Relaxed structures from a DFT study of one Ir atom on free-standing monolayer InSe with one Se vacancy in the upper face

They can include metastable forms and reference structures, such as a clean host or a free molecule. Learned potentials proposed many of the starting structures, and made any amorphous part.

A slab (In32IrSe31, net moment 3 μB), relaxed in r2SCAN+rVV10:
64
Lattice="16.0297 0 0 -8.0149 13.8821 0 0 0 19" pbc="T T F"
Se 0 0.044 6.415
Se 4.025 0.004 6.538
Se 12.061 0.067 6.494
Se 2.019 3.534 6.533
Se -2.023 10.407 6.541
Se 1.934 10.386 6.451
Se 8.024 0.015 6.6
Se -1.992 3.472 6.595
Se 6.021 3.485 6.577
Se 10.021 3.481 6.624
Se 12.005 6.933 6.607
Se -0.006 6.961 6.551
Se 6.038 10.421 6.567
Se 10.016 10.404 6.565
Se 4.059 6.993 6.674
Se 7.977 6.972 6.693
In 3.943 11.594 7.623
In 1.982 1.181 7.745
In 10.066 1.141 7.841
In 0.011 4.655 7.838
In -2.008 8.106 7.844
In 1.981 8.126 7.836
In -4.01 11.577 7.824
In -0.017 11.553 7.813
In 8.044 11.675 7.779
In 14.087 1.146 7.879
In 5.997 1.171 7.851
In 4.018 4.631 7.863
In 8.006 4.621 7.898
In 12.047 4.62 7.889
In 10.026 8.119 7.896
In 6.018 8.192 7.99
In 3.9 11.6 10.401
In 1.713 1.051 10.561
In 10.111 1.069 10.638
In 5.942 1.154 10.637
In 0.018 4.647 10.621
In 3.999 4.578 10.644
In -2.016 8.094 10.633
In 1.995 8.117 10.625
In -0.031 11.546 10.603
In -4.049 11.568 10.605
In 7.984 11.897 10.585
In 14.442 0.937 10.684
In 12.073 4.548 10.673
In 8.02 4.581 10.677
In 10.003 8.124 10.677
In 6.026 8.209 10.806
Se 3.844 0.02 11.824
Se -1.901 3.354 11.861
Se 1.969 3.375 11.852
Se 5.998 3.445 11.947
Se 10.043 3.396 11.914
Se 3.976 6.917 11.903
Se 8.037 6.9 11.948
Se 12.026 6.913 11.911
Se 0.002 6.96 11.912
Se -2.04 10.421 11.895
Se 2.031 10.46 11.869
Se 9.912 10.517 11.851
Ir 5.792 12.397 11.931
Se -0.015 13.869 11.857
Se 12.157 0.257 12.209
Se 6.146 10.21 12.585

A slab (In32IrSe31, net moment 3 μB), relaxed in r2SCAN+rVV10:
64
Lattice="16.0297 0 0 -8.0149 13.8821 0 0 0 19" pbc="T T F"
Se 0.268 0.193 6.386
Se 5.775 10.41 6.984
Se 3.888 13.739 7.032
Ir 6.419 12.91 7.102
Se 14.004 3.442 7.217
Se 2.012 3.529 7.23
Se 6.014 3.487 7.218
Se -0.04 6.92 7.208
Se -2.054 10.395 7.211
Se 1.888 10.368 7.22
Se 9.988 10.405 7.215
Se -3.974 13.867 7.231
Se 8.027 0.01 7.269
Se 10.019 3.463 7.267
Se 12.002 6.929 7.28
Se 4.032 6.985 7.279
Se 8.006 6.968 7.269
In 1.867 1.093 8.295
In 10.071 1.135 8.523
In 14.02 1.143 8.508
In 6.005 1.181 8.508
In -0.03 4.622 8.493
In 4.022 4.644 8.51
In 7.999 4.635 8.521
In 12.035 4.607 8.533
In -2.008 8.1 8.516
In 1.954 8.076 8.496
In 10.013 8.122 8.539
In 6.031 8.217 8.516
In 3.907 11.525 8.484
In -4.035 11.552 8.501
In -0.066 11.555 8.502
In 8.048 11.58 8.558
In 1.623 0.937 11.14
In 10.07 1.145 11.318
In 14.249 1.06 11.317
In 5.934 1.172 11.287
In -0.036 4.625 11.276
In 3.973 4.573 11.288
In 7.983 4.624 11.311
In 12.039 4.584 11.32
In -2.006 8.101 11.306
In 1.973 8.093 11.279
In 6.029 8.187 11.313
In 9.987 8.154 11.326
In -4.034 11.546 11.285
In -0.031 11.561 11.284
In 4.004 11.578 11.267
In 8.058 11.872 11.361
Se 3.812 0.027 12.431
Se 1.922 3.295 12.426
Se 7.99 0.01 12.529
Se 4.004 6.942 12.518
Se 1.999 10.419 12.546
Se 14.059 3.395 12.593
Se 5.979 3.464 12.601
Se 10.003 3.463 12.578
Se -0.009 6.923 12.585
Se 12.006 6.936 12.56
Se 7.992 6.956 12.577
Se -2.027 10.418 12.588
Se 6.062 10.543 12.556
Se 9.973 10.487 12.614
Se 4.114 13.88 12.555

A slab (In32IrSe31, net moment 1 μB), relaxed in r2SCAN+rVV10:
64
Lattice="16.0297 0 0 -8.0149 13.8821 0 0 0 19" pbc="T T F"
Ir 6.07 12.662 6.191
Se 2.001 3.519 7.187
Se -3.941 13.844 7.196
Se 15.934 0.021 7.269
Se 6.03 3.487 7.259
Se 10.044 3.484 7.292
Se 14.005 3.46 7.316
Se -0.01 6.942 7.307
Se 3.993 6.968 7.296
Se 8.037 6.98 7.296
Se -2.004 10.399 7.316
Se 0.034 13.847 7.29
Se 11.991 6.964 7.36
Se 2.034 10.42 7.364
Se 9.974 10.48 7.372
Se 4.174 13.765 7.418
Se 6.017 10.607 7.568
In 2.154 1.229 8.53
In 6.024 1.158 8.515
In 10.018 1.172 8.547
In 3.996 4.62 8.526
In 0.005 4.611 8.551
In 8.022 4.645 8.551
In 12.04 4.637 8.615
In -2.003 8.094 8.607
In 1.978 8.091 8.608
In 6.012 8.055 8.582
In 10.006 8.161 8.636
In -0.009 11.541 8.608
In -3.99 11.591 8.597
In 14.081 1.233 8.785
In 8.124 11.716 8.83
In 3.891 11.547 8.872
In 6.001 1.163 11.302
In -0.013 4.515 11.339
In 3.974 4.563 11.318
In 8.016 4.665 11.338
In 1.839 0.854 11.379
In 10.058 1.137 11.363
In 12.063 4.567 11.405
In -2.01 8.057 11.391
In 1.958 8.055 11.397
In 6.019 8.203 11.396
In 9.976 8.222 11.427
In -0.026 11.521 11.4
In -4.022 11.573 11.394
In 14.192 0.817 11.595
In 3.918 11.535 11.648
In 7.978 12.218 11.591
Se 1.986 3.296 12.537
Se 4.053 0.011 12.632
Se 8.006 0 12.58
Se 14.066 3.315 12.648
Se 6.016 3.473 12.583
Se 9.996 3.463 12.615
Se -0.024 6.829 12.636
Se 4.013 6.908 12.582
Se 11.985 6.933 12.632
Se 7.993 6.968 12.639
Se -2.035 10.373 12.663
Se 6.082 10.501 12.693
Se -6.102 10.579 12.663
Se 11.937 0.007 12.809
Se 1.884 10.311 12.781

A slab (In32IrSe31, net moment 3 μB), relaxed in r2SCAN+rVV10:
64
Lattice="16.0297 0 0 -8.0149 13.8821 0 0 0 19" pbc="T T F"
Se -0.002 0 6.82
Se 8.013 0.002 6.845
Se -2.006 3.483 6.827
Se 2.001 3.483 6.824
Se 6.008 3.471 6.842
Se 10.017 3.471 6.84
Se -4.009 6.941 6.844
Se -0.001 6.942 6.842
Se 4.007 6.941 6.846
Se 8.014 6.942 6.843
Se -6.002 10.404 6.824
Se -2.005 10.411 6.842
Se 2.001 10.412 6.839
Se 5.997 10.405 6.825
Se -3.997 13.877 6.825
Se 3.995 13.876 6.828
In 2.01 1.161 8.082
In 6.008 1.158 8.118
In 10.019 1.158 8.118
In 14.017 1.161 8.084
In -0.002 4.627 8.115
In 4.002 4.626 8.117
In 8.013 4.627 8.116
In 12.02 4.627 8.118
In -2.004 8.098 8.118
In 2.002 8.099 8.117
In 6.011 8.1 8.119
In 10.018 8.099 8.118
In -4.01 11.568 8.114
In -0.001 11.569 8.116
In 4.005 11.567 8.116
In 8.013 11.558 8.081
In 1.977 1.144 10.876
In 14.051 1.142 10.878
In 6.004 1.157 10.905
In 10.023 1.158 10.904
In -0.001 4.623 10.903
In 4.001 4.622 10.904
In 8.014 4.626 10.902
In 12.024 4.623 10.904
In -2.004 8.099 10.904
In 2.001 8.1 10.903
In 6.013 8.105 10.905
In 10.015 8.104 10.905
In -4.016 11.572 10.901
In -0.002 11.567 10.902
In 4.009 11.57 10.904
In 8.012 11.599 10.875
Ir 0.001 -0.001 12.101
Se 3.995 0.001 12.175
Se 8.014 0.002 12.174
Se 12.031 0.001 12.175
Se 1.997 3.461 12.177
Se 6.009 3.471 12.178
Se 10.017 3.471 12.18
Se 14.029 3.462 12.175
Se -0.001 6.939 12.176
Se 4.007 6.941 12.173
Se 8.014 6.941 12.177
Se 12.02 6.941 12.175
Se -2.009 10.414 12.175
Se 2.003 10.413 12.178
Se 6.015 10.421 12.177
Se 10.01 10.421 12.176

A slab (In32IrSe31, net moment 3 μB), relaxed in r2SCAN+rVV10:
64
Lattice="16.0297 0 0 -8.0149 13.8821 0 0 0 19" pbc="T T F"
Se 16.014 0.008 6.266
Se 4.021 0.001 7.257
Se 2.009 3.46 7.305
Se 6.028 3.475 7.322
Se 10.034 3.461 7.328
Se 0.004 6.933 7.331
Se 8.019 6.923 7.323
Se -1.996 10.407 7.315
Se 2.012 10.412 7.331
Se 6.024 10.411 7.305
Se 10.025 10.398 7.256
Se 8.038 0.009 7.355
Se -1.967 3.422 7.419
Se 4.017 6.935 7.381
Se 12.026 6.916 7.354
Se 4.069 13.875 7.42
In 1.696 0.944 8.158
In 14.45 0.913 8.246
In 8.047 11.939 8.158
In -4.03 11.581 8.535
In 5.987 1.157 8.581
In 10.054 1.165 8.627
In 0.045 4.618 8.614
In 4.005 4.583 8.6
In 8.032 4.617 8.607
In 12.033 4.591 8.626
In -1.998 8.099 8.598
In 1.992 8.104 8.61
In 6.047 8.121 8.601
In 10.006 8.118 8.581
In 4.038 11.533 8.614
In 0.002 11.561 8.598
Ir -7.861 13.793 10.105
In -4.105 11.624 11.311
In 5.992 1.185 11.367
In 10.025 1.178 11.405
In 4.026 4.627 11.384
In 8.027 4.62 11.398
In 12.007 4.61 11.405
In 0.009 4.672 11.394
In -2.031 8.136 11.383
In 1.966 8.119 11.397
In 6.02 8.081 11.385
In 9.984 8.1 11.367
In 3.973 11.537 11.394
In -0.046 11.572 11.383
In 14.311 0.993 11.504
In 1.801 1.248 11.522
In 7.836 11.696 11.521
Se 7.994 0.013 12.649
Se 12.096 0.011 12.597
Se 3.921 0.061 12.597
Se 14.053 3.402 12.599
Se 3.994 6.948 12.642
Se 12 6.952 12.649
Se -2.1 10.467 12.63
Se 9.923 10.455 12.598
Se 2.009 3.547 12.734
Se 6.017 3.475 12.678
Se 10.017 3.471 12.711
Se 8.013 6.932 12.679
Se -0.04 6.976 12.687
Se 1.954 10.428 12.688
Se 5.947 10.368 12.734

A slab (In32IrSe31, net moment 3 μB), relaxed in r2SCAN+rVV10:
64
Lattice="16.0297 0 0 -8.0149 13.8821 0 0 0 19" pbc="T T F"
Se 15.774 0.261 6.359
Se -5.781 10.341 6.761
Ir -6.708 12.572 7.035
Se 4.257 0.055 7.074
Se -0.004 6.905 7.149
Se 8.102 0.003 7.192
Se 1.995 3.366 7.198
Se 6.054 3.502 7.213
Se 10.017 3.485 7.191
Se 13.986 3.499 7.185
Se 3.98 6.88 7.247
Se 7.99 6.982 7.229
Se 11.972 6.973 7.233
Se -1.957 10.41 7.169
Se 1.992 10.363 7.182
Se 5.949 10.351 7.191
Se 3.994 13.826 7.201
In 2.009 0.925 8.257
In 14.137 1.086 8.296
In -4.03 11.619 8.326
In 0.001 4.596 8.429
In -1.991 8.097 8.428
In 9.975 8.259 8.427
In 6.143 1.193 8.486
In 10.071 1.176 8.478
In 3.988 4.542 8.48
In 12.001 4.645 8.48
In 8.047 4.666 8.493
In 1.962 8.062 8.475
In 5.958 8.079 8.517
In 3.965 11.511 8.487
In 0.019 11.566 8.455
In 7.748 11.541 8.726
In 14.383 0.865 11.138
In 1.935 1.101 11.087
In -4.061 11.595 11.124
In 0.002 4.604 11.208
In -2.006 8.092 11.209
In 9.954 8.244 11.236
In -0.012 11.567 11.237
In 6.05 1.177 11.267
In 10.086 1.168 11.259
In 4.007 4.576 11.265
In 8.051 4.648 11.282
In 12.047 4.567 11.255
In 1.958 8.068 11.265
In 6.002 8.151 11.306
In 3.974 11.511 11.276
In 7.851 11.993 11.5
Se 3.948 0.016 12.432
Se 12.176 -0.001 12.412
Se 14.1 3.256 12.379
Se 11.978 6.964 12.436
Se -2.077 10.433 12.444
Se 1.961 3.351 12.476
Se -0.047 6.894 12.532
Se 3.981 6.91 12.522
Se 8.029 6.986 12.534
Se -6.104 10.604 12.486
Se 0.045 13.877 12.527
Se 6.037 3.481 12.556
Se 10.044 3.464 12.569
Se 1.952 10.382 12.551
Se 5.97 10.45 12.641

A slab (In32IrSe31, net moment 3 μB), relaxed in r2SCAN+rVV10:
64
Lattice="16.0297 0 0 -8.0149 13.8821 0 0 0 19" pbc="T T F"
Se 0.259 0.264 6.354
Se 5.78 10.345 6.778
Ir 6.712 12.577 7.031
Se 11.767 0.053 7.095
Se 7.925 0.003 7.203
Se 14.034 3.361 7.21
Se 2.043 3.504 7.197
Se 6.012 3.486 7.203
Se 9.974 3.5 7.226
Se 0 6.906 7.16
Se 4.058 6.978 7.244
Se 8.036 6.982 7.24
Se -5.957 10.351 7.202
Se -1.997 10.364 7.191
Se 1.95 10.409 7.181
Se -3.996 13.826 7.212
Se 12.047 6.877 7.257
In 14.021 0.918 8.271
In 1.886 1.087 8.294
In 4.021 11.615 8.34
In -0.005 4.596 8.44
In 1.986 8.096 8.439
In 6.055 8.26 8.441
In 5.956 1.177 8.49
In 9.88 1.193 8.502
In 12.041 4.54 8.491
In 4.029 4.648 8.49
In 7.982 4.666 8.505
In -1.967 8.062 8.485
In 10.069 8.077 8.527
In -3.971 11.51 8.496
In -0.026 11.567 8.466
In 8.272 11.541 8.732
In 1.649 0.871 11.14
In 14.107 1.088 11.102
In 4.055 11.595 11.138
In -0.008 4.605 11.218
In 2 8.092 11.22
In 6.071 8.243 11.25
In 0.006 11.568 11.248
In 5.94 1.168 11.27
In 9.976 1.177 11.282
In 3.981 4.57 11.265
In 7.977 4.648 11.294
In 12.022 4.574 11.276
In -1.964 8.07 11.275
In 10.024 8.149 11.316
In -3.98 11.513 11.285
In 8.166 11.992 11.505
Se 3.847 0.001 12.423
Se 12.08 0.016 12.442
Se 1.927 3.257 12.386
Se 4.046 6.965 12.449
Se 14.067 3.346 12.484
Se -3.985 6.91 12.533
Se 0.04 6.895 12.543
Se 7.998 6.985 12.546
Se 2.069 10.432 12.456
Se 6.097 10.602 12.5
Se -0.05 13.878 12.54
Se 5.983 3.465 12.58
Se 9.991 3.483 12.568
Se -1.96 10.383 12.562
Se -5.98 10.453 12.646

A slab (In32IrSe31, net moment 3 μB), relaxed in r2SCAN+rVV10:
64
Lattice="16.0297 0 0 -8.0149 13.8821 0 0 0 19" pbc="T T F"
Se 15.768 0.132 6.408
Se 4.257 0.102 6.522
Se 1.959 10.381 6.938
Se 8.033 0.032 7.031
Se 11.978 0.023 6.989
Se 10.002 3.536 7.003
Se 13.933 3.493 7.003
Se 6.059 3.554 7.009
Se -0.037 6.924 6.978
Se 3.982 6.934 7.002
Se 1.99 3.33 7.094
Se 11.929 7.023 7.112
Se 8.051 7.052 7.082
Se -1.993 10.403 7.075
Se 5.914 10.422 7.074
Se -6.036 10.606 7.314
In 1.957 0.727 7.729
In 7.749 11.951 8.066
In 5.977 1.209 8.21
In -0.05 4.585 8.226
In -3.802 11.896 8.155
In 14.063 1.139 8.251
In 10.031 1.224 8.278
In 3.993 4.604 8.26
In 8.043 4.71 8.314
In 11.985 4.667 8.33
In -2.015 8.055 8.332
In 1.962 8.086 8.261
In 5.975 8.078 8.331
In 0.05 11.591 8.28
In 3.867 11.612 8.277
In 9.987 8.218 8.476
Ir -6.065 12.477 9.39
In 2.215 0.757 10.867
In 5.974 1.133 11.039
In -0.063 4.521 10.988
In 3.999 4.568 11.032
In 14.322 0.812 11.137
In 10.057 1.191 11.053
In 12.027 4.569 11.119
In 8.033 4.663 11.1
In -2.026 8.027 11.105
In 1.951 8.051 11.055
In 5.987 8.092 11.105
In -0.011 11.551 11.053
In 3.908 11.562 11.053
In -4.193 11.681 11.234
In 9.955 8.217 11.267
In 8.034 12.172 11.282
Se 1.949 3.122 12.024
Se -2.082 10.414 12.238
Se 6.052 10.519 12.151
Se 8.022 0.006 12.269
Se 14.053 3.27 12.268
Se 6.014 3.458 12.307
Se -0.01 6.818 12.334
Se 3.95 6.882 12.332
Se 4.022 13.868 12.298
Se 10.001 3.467 12.396
Se 7.956 6.948 12.437
Se 11.999 6.914 12.397
Se 1.947 10.352 12.361
Se 4.123 0.067 12.592
Se 9.866 10.523 12.579
